Relaxed surfaces of LiLaW2O8 (P-1)

Miller indices refer to the conventional cell with roughly a = 7.3 Å, b = 7.5 Å, c = 7.6 Å, alpha = 113.7°, beta = 115.7°, gamma = 91.3°. A slab's termination, or an adsorbate's site, needn't be the most stable one. Unless it was free, the lattice is the bulk crystal's, which may come from another functional.

A (100) slab (4 La, 4 Li, 32 O and 8 W atoms), relaxed in r2SCAN:
48
Lattice="7.4012 0 0 -3.114 6.9311 0 0 0 27.6656" pbc="T T F"
O 5.464 0.637 7.924
O 3.746 5.077 8.524
O 0.969 5.226 8.478
O -0.91 3.348 8.744
La 4.263 2.617 8.902
W 2.502 6.262 9.114
O 1.811 2.67 9.228
Li -2.241 6.007 9.566
W 0.536 3.817 9.676
O 4.056 0.521 10.069
O 6.767 0.082 10.335
O -0.846 5.381 10.633
O 1.749 5.106 10.779
O 4.661 3.387 11.076
O -0.024 3.088 11.354
W 0.357 6.653 11.642
O 2.199 0.861 12.058
Li 2.905 4.444 12.2
W -1.594 4.197 12.265
La -0.219 0.963 12.628
O 4.863 0.123 12.732
O 4.617 5.444 12.734
O -0.081 5.28 12.983
O 5.869 2.997 13.585
O 2.451 4.006 14.081
O 0.999 1.723 14.682
O 3.702 1.559 14.931
O 3.456 6.88 14.934
La 1.137 6.04 15.037
W 2.512 2.806 15.401
Li 5.414 2.559 15.466
O -1.281 6.142 15.607
W 0.561 0.35 16.023
O 0.942 3.915 16.312
O 3.658 3.616 16.589
O -0.832 1.897 16.886
O 1.764 1.622 17.033
O 1.552 6.921 17.331
O 4.263 6.482 17.596
W 0.382 3.186 17.989
Li 3.159 0.996 18.1
O -0.893 4.333 18.437
W 5.817 0.741 18.552
La 4.056 4.387 18.764
O 1.827 3.655 18.921
O 4.573 1.926 19.141
O -0.051 1.777 19.188
O 2.855 6.366 19.741

A (100) slab with H2O added as an adsorbate (2 H, 4 La, 4 Li, 33 O and 8 W atoms), relaxed in r2SCAN with the first 34 atoms held:
51
Lattice="7.4012 0 0 -3.114 6.9311 0 0 0 27.6656" pbc="T T F"
O 5.464 0.637 6.674
O 0.969 5.226 7.228
O 3.746 5.077 7.274
O -0.91 3.348 7.494
La 4.263 2.617 7.652
W 2.502 6.262 7.864
O 1.811 2.67 7.978
Li -2.241 6.007 8.316
W 0.536 3.817 8.426
O 4.056 0.521 8.819
O 6.767 0.082 9.085
O -0.846 5.381 9.383
O 1.749 5.106 9.529
O 4.661 3.387 9.826
O -0.024 3.088 10.104
W 0.357 6.653 10.392
O 2.199 0.861 10.808
W -1.594 4.197 11.015
Li 2.905 4.444 10.95
La -0.219 0.963 11.378
O 4.863 0.123 11.482
O 4.617 5.444 11.484
O -0.081 5.28 11.733
O 5.869 2.997 12.335
O 2.451 4.006 12.831
O 0.999 1.723 13.432
O 3.702 1.559 13.681
O 3.456 6.88 13.684
La 1.137 6.04 13.787
Li 5.414 2.559 14.216
W 2.512 2.806 14.151
O -1.281 6.142 14.357
W 0.561 0.35 14.773
O 0.942 3.915 15.062
O 3.646 3.632 15.334
O 6.545 1.889 15.649
O 1.751 1.621 15.793
O 1.502 6.906 16.091
O 4.229 6.482 16.328
W 0.4 3.18 16.734
Li 2.996 0.8 17.019
O -0.901 4.294 17.159
W 5.765 0.757 17.271
La 4.073 4.423 17.511
O 1.822 3.665 17.692
O -0.043 1.762 17.949
O 4.574 1.95 17.909
O 1.924 0.113 18.517
H 1.159 0.743 18.474
O 2.837 6.402 18.485
H 2.33 0.229 19.379

A (100) slab with H2O added as an adsorbate (2 H, 4 La, 4 Li, 33 O and 8 W atoms), relaxed in r2SCAN with the first 34 atoms held:
51
Lattice="7.4012 0 0 -3.114 6.9311 0 0 0 27.6656" pbc="T T F"
O 5.464 0.637 6.674
O 0.969 5.226 7.228
O 3.746 5.077 7.274
O -0.91 3.348 7.494
La 4.263 2.617 7.652
W 2.502 6.262 7.864
O 1.811 2.67 7.978
Li -2.241 6.007 8.316
W 0.536 3.817 8.426
O 4.056 0.521 8.819
O 6.767 0.082 9.085
O -0.846 5.381 9.383
O 1.749 5.106 9.529
O 4.661 3.387 9.826
O -0.024 3.088 10.104
W 0.357 6.653 10.392
O 2.199 0.861 10.808
W -1.594 4.197 11.015
Li 2.905 4.444 10.95
La -0.219 0.963 11.378
O 4.863 0.123 11.482
O 4.617 5.444 11.484
O -0.081 5.28 11.733
O 5.869 2.997 12.335
O 2.451 4.006 12.831
O 0.999 1.723 13.432
O 3.702 1.559 13.681
O 3.456 6.88 13.684
La 1.137 6.04 13.787
Li 5.414 2.559 14.216
W 2.512 2.806 14.151
O -1.281 6.142 14.357
W 0.561 0.35 14.773
O 0.942 3.915 15.062
O 3.646 3.581 15.366
O -0.826 1.905 15.644
O 1.748 1.617 15.781
O 4.625 0.063 16.056
O 4.217 6.476 16.327
Li 3.238 1.223 16.748
W 0.425 3.159 16.743
O -0.84 4.302 17.208
W 5.796 0.763 17.281
La 4.114 4.451 17.596
O 1.87 3.611 17.68
O -0.01 1.717 17.946
O 4.607 1.985 17.897
O 2.753 6.387 18.471
H 0.846 0.105 18.994
H -1.005 6.123 19.033
O -1.959 6.127 19.155

A (100) slab with NH3 added as an adsorbate (3 H, 4 La, 4 Li, 1 N, 32 O and 8 W atoms), relaxed in r2SCAN with the first 34 atoms held:
52
Lattice="7.4012 0 0 -3.114 6.9311 0 0 0 27.6656" pbc="T T F"
O 5.464 0.637 6.674
O 0.969 5.226 7.228
O 3.746 5.077 7.274
O -0.91 3.348 7.494
La 4.263 2.617 7.652
W 2.502 6.262 7.864
O 1.811 2.67 7.978
Li -2.241 6.007 8.316
W 0.536 3.817 8.426
O 4.056 0.521 8.819
O 6.767 0.082 9.085
O -0.846 5.381 9.383
O 1.749 5.106 9.529
O 4.661 3.387 9.826
O -0.024 3.088 10.104
W 0.357 6.653 10.392
O 2.199 0.861 10.808
W -1.594 4.197 11.015
Li 2.905 4.444 10.95
La -0.219 0.963 11.378
O 4.863 0.123 11.482
O 4.617 5.444 11.484
O -0.081 5.28 11.733
O 5.869 2.997 12.335
O 2.451 4.006 12.831
O 0.999 1.723 13.432
O 3.702 1.559 13.681
O 3.456 6.88 13.684
La 1.137 6.04 13.787
Li 5.414 2.559 14.216
W 2.512 2.806 14.151
O -1.281 6.142 14.357
W 0.561 0.35 14.773
O 0.942 3.915 15.062
O 3.649 3.604 15.341
O -0.843 1.9 15.646
O 1.747 1.627 15.79
O 1.55 6.902 16.069
O 4.265 6.505 16.362
W 0.368 3.205 16.728
Li 3.158 0.984 16.799
O -0.891 4.378 17.128
W 5.797 0.746 17.292
La 4.044 4.406 17.562
O 1.792 3.668 17.695
O 4.523 1.896 17.874
O -0.122 1.834 17.979
O 2.832 6.392 18.509
H -1.329 3.203 19.522
N 5.484 3.967 19.853
H -1.289 4.72 20.11
H 5.034 3.648 20.702

A (100) slab with NH3 added as an adsorbate (3 H, 4 La, 4 Li, 1 N, 32 O and 8 W atoms), relaxed in r2SCAN with the first 34 atoms held:
52
Lattice="7.4012 0 0 -3.114 6.9311 0 0 0 27.6656" pbc="T T F"
O 5.464 0.637 6.674
O 0.969 5.226 7.228
O 3.746 5.077 7.274
O -0.91 3.348 7.494
La 4.263 2.617 7.652
W 2.502 6.262 7.864
O 1.811 2.67 7.978
Li -2.241 6.007 8.316
W 0.536 3.817 8.426
O 4.056 0.521 8.819
O 6.767 0.082 9.085
O -0.846 5.381 9.383
O 1.749 5.106 9.529
O 4.661 3.387 9.826
O -0.024 3.088 10.104
W 0.357 6.653 10.392
O 2.199 0.861 10.808
W -1.594 4.197 11.015
Li 2.905 4.444 10.95
La -0.219 0.963 11.378
O 4.863 0.123 11.482
O 4.617 5.444 11.484
O -0.081 5.28 11.733
O 5.869 2.997 12.335
O 2.451 4.006 12.831
O 0.999 1.723 13.432
O 3.702 1.559 13.681
O 3.456 6.88 13.684
La 1.137 6.04 13.787
Li 5.414 2.559 14.216
W 2.512 2.806 14.151
O -1.281 6.142 14.357
W 0.561 0.35 14.773
O 0.942 3.915 15.062
O 3.66 3.631 15.327
O -0.839 1.892 15.636
O 1.759 1.631 15.782
O 1.539 6.92 16.085
O 4.26 6.486 16.347
W 0.39 3.169 16.737
Li 3.064 0.938 17.002
O -0.903 4.302 17.188
W 5.797 0.751 17.284
La 4.038 4.387 17.491
O 1.815 3.662 17.69
O -0.034 1.766 17.936
O 4.617 1.977 17.893
H -0.727 5.939 18.444
O 2.851 6.39 18.496
N 2.341 0.005 18.63
H 1.376 0.313 18.717
H 2.814 0.182 19.507

A (100) slab (4 La, 4 Li, 32 O and 8 W atoms), relaxed in HSE06+D4 with the first 34 atoms held:
48
Lattice="7.4012 0 0 -3.114 6.9311 0 0 0 27.6656" pbc="T T F"
O 5.464 0.637 6.674
O 0.969 5.226 7.228
O 3.746 5.077 7.274
O -0.91 3.348 7.494
La 4.263 2.617 7.652
W 2.502 6.262 7.864
O 1.811 2.67 7.978
Li -2.241 6.007 8.316
W 0.536 3.817 8.426
O 4.056 0.521 8.819
O 6.767 0.082 9.085
O -0.846 5.381 9.383
O 1.749 5.106 9.529
O 4.661 3.387 9.826
O -0.024 3.088 10.104
W 0.357 6.653 10.392
O 2.199 0.861 10.808
W -1.594 4.197 11.015
Li 2.905 4.444 10.95
La -0.219 0.963 11.378
O 4.863 0.123 11.482
O 4.617 5.444 11.484
O -0.081 5.28 11.733
O 5.869 2.997 12.335
O 2.451 4.006 12.831
O 0.999 1.723 13.432
O 3.702 1.559 13.681
O 3.456 6.88 13.684
La 1.137 6.04 13.787
Li 5.414 2.559 14.216
W 2.512 2.806 14.151
O -1.281 6.142 14.357
W 0.561 0.35 14.773
O 0.942 3.915 15.062
O 3.652 3.611 15.331
O -0.821 1.887 15.617
O 1.763 1.623 15.772
O 1.561 6.928 16.051
O 4.264 6.478 16.332
W 0.386 3.179 16.727
Li 3.183 1.01 16.794
O -0.895 4.307 17.164
W 5.819 0.743 17.269
La 4.051 4.387 17.481
O 1.821 3.657 17.651
O 4.58 1.926 17.844
O -0.054 1.77 17.909
O 2.849 6.369 18.447

A (100) slab with H2O added as an adsorbate (2 H, 4 La, 4 Li, 33 O and 8 W atoms), relaxed in HSE06+D4 with the first 34 atoms held:
51
Lattice="7.4012 0 0 -3.114 6.9311 0 0 0 27.6656" pbc="T T F"
O 5.464 0.637 6.674
O 0.969 5.226 7.228
O 3.746 5.077 7.274
O -0.91 3.348 7.494
La 4.263 2.617 7.652
W 2.502 6.262 7.864
O 1.811 2.67 7.978
Li -2.241 6.007 8.316
W 0.536 3.817 8.426
O 4.056 0.521 8.819
O 6.767 0.082 9.085
O -0.846 5.381 9.383
O 1.749 5.106 9.529
O 4.661 3.387 9.826
O -0.024 3.088 10.104
W 0.357 6.653 10.392
O 2.199 0.861 10.808
W -1.594 4.197 11.015
Li 2.905 4.444 10.95
La -0.219 0.963 11.378
O 4.863 0.123 11.482
O 4.617 5.444 11.484
O -0.081 5.28 11.733
O 5.869 2.997 12.335
O 2.451 4.006 12.831
O 0.999 1.723 13.432
O 3.702 1.559 13.681
O 3.456 6.88 13.684
La 1.137 6.04 13.787
Li 5.414 2.559 14.216
W 2.512 2.806 14.151
O -1.281 6.142 14.357
W 0.561 0.35 14.773
O 0.942 3.915 15.062
O 3.641 3.629 15.325
O -0.844 1.882 15.63
O 1.753 1.624 15.777
O 1.516 6.912 16.064
O 4.234 6.479 16.316
W 0.4 3.175 16.72
Li 3.018 0.814 16.977
O -0.906 4.27 17.14
W 5.774 0.753 17.242
La 4.063 4.412 17.473
O 1.813 3.669 17.668
O -0.034 1.753 17.918
O 4.591 1.949 17.865
O 2.837 6.399 18.444
O 1.984 0.168 18.501
H 1.202 0.77 18.46
H 2.404 0.295 19.352

A (100) slab with NH3 added as an adsorbate (3 H, 4 La, 4 Li, 1 N, 32 O and 8 W atoms), relaxed in HSE06+D4 with the first 34 atoms held:
52
Lattice="7.4012 0 0 -3.114 6.9311 0 0 0 27.6656" pbc="T T F"
O 5.464 0.637 6.674
O 0.969 5.226 7.228
O 3.746 5.077 7.274
O -0.91 3.348 7.494
La 4.263 2.617 7.652
W 2.502 6.262 7.864
O 1.811 2.67 7.978
Li -2.241 6.007 8.316
W 0.536 3.817 8.426
O 4.056 0.521 8.819
O 6.767 0.082 9.085
O -0.846 5.381 9.383
O 1.749 5.106 9.529
O 4.661 3.387 9.826
O -0.024 3.088 10.104
W 0.357 6.653 10.392
O 2.199 0.861 10.808
W -1.594 4.197 11.015
Li 2.905 4.444 10.95
La -0.219 0.963 11.378
O 4.863 0.123 11.482
O 4.617 5.444 11.484
O -0.081 5.28 11.733
O 5.869 2.997 12.335
O 2.451 4.006 12.831
O 0.999 1.723 13.432
O 3.702 1.559 13.681
O 3.456 6.88 13.684
La 1.137 6.04 13.787
Li 5.414 2.559 14.216
W 2.512 2.806 14.151
O -1.281 6.142 14.357
W 0.561 0.35 14.773
O 0.942 3.915 15.062
O 3.642 3.598 15.333
O -0.832 1.891 15.626
O 1.747 1.628 15.78
O 1.559 6.912 16.043
O 4.265 6.503 16.349
Li 3.186 1.003 16.744
W 0.372 3.198 16.715
O -0.895 4.349 17.103
W 5.801 0.747 17.261
La 4.036 4.408 17.528
O 1.784 3.671 17.677
O 4.531 1.896 17.828
O -0.124 1.828 17.951
O 2.826 6.396 18.468
H -1.366 3.208 19.503
N 5.452 3.982 19.815
H -1.321 4.736 20.062
H 4.987 3.683 20.663

A (100) slab with NH3 added as an adsorbate (3 H, 4 La, 4 Li, 1 N, 32 O and 8 W atoms), relaxed in HSE06+D4 with the first 34 atoms held:
52
Lattice="7.4012 0 0 -3.114 6.9311 0 0 0 27.6656" pbc="T T F"
O 5.464 0.637 6.674
O 0.969 5.226 7.228
O 3.746 5.077 7.274
O -0.91 3.348 7.494
La 4.263 2.617 7.652
W 2.502 6.262 7.864
O 1.811 2.67 7.978
Li -2.241 6.007 8.316
W 0.536 3.817 8.426
O 4.056 0.521 8.819
O 6.767 0.082 9.085
O -0.846 5.381 9.383
O 1.749 5.106 9.529
O 4.661 3.387 9.826
O -0.024 3.088 10.104
W 0.357 6.653 10.392
O 2.199 0.861 10.808
W -1.594 4.197 11.015
Li 2.905 4.444 10.95
La -0.219 0.963 11.378
O 4.863 0.123 11.482
O 4.617 5.444 11.484
O -0.081 5.28 11.733
O 5.869 2.997 12.335
O 2.451 4.006 12.831
O 0.999 1.723 13.432
O 3.702 1.559 13.681
O 3.456 6.88 13.684
La 1.137 6.04 13.787
Li 5.414 2.559 14.216
W 2.512 2.806 14.151
O -1.281 6.142 14.357
W 0.561 0.35 14.773
O 0.942 3.915 15.062
O 3.654 3.627 15.317
O -0.828 1.885 15.618
O 1.759 1.633 15.769
O 1.552 6.927 16.057
O 4.261 6.482 16.332
W 0.393 3.163 16.723
Li 3.082 0.939 16.958
O -0.903 4.28 17.167
W 5.802 0.751 17.253
La 4.03 4.382 17.456
O 1.81 3.661 17.667
O 4.627 1.976 17.847
O -0.034 1.758 17.907
H -0.731 5.943 18.358
O 2.845 6.39 18.452
N 2.364 0.003 18.566
H 1.412 0.338 18.675
H 2.865 0.154 19.43
